Relaxed crystal structures

CrVMoO7 (P-1), relaxed in r2SCAN:
{"group": "P-1", "cell": {"a": 5.515, "b": 6.593, "c": 7.858, "alpha": 83.76, "beta": 90.31, "gamma": 78.2}, "sites": [["Cr", "2i", 0.1726, 0.3123, 0.0951], ["V", "2i", 0.3107, 0.7605, 0.1637], ["Mo", "2i", 0.2901, 0.7897, 0.6091], ["O", "2i", 0.0614, 0.6824, 0.7192], ["O", "2i", 0.1067, 0.6235, 0.0748], ["O", "2i", 0.2056, 0.0132, 0.1119], ["O", "2i", 0.2113, 0.0542, 0.5972], ["O", "2i", 0.3376, 0.7028, 0.3925], ["O", "2i", 0.4109, 0.3093, 0.9166], ["O", "2i", 0.4337, 0.2913, 0.2652]]}

V2O3 (C2/c), relaxed in r2SCAN:
{"group": "I2/a", "cell": {"a": 7.424, "b": 4.901, "c": 5.498, "beta": 97.34}, "sites": [["V", "8f", 0.3453, 0.0008, 0.3079], ["O", "8f", 0.4064, 0.8418, 0.6551], ["O", "4e", 0.25, 0.3131, 0.5]]}
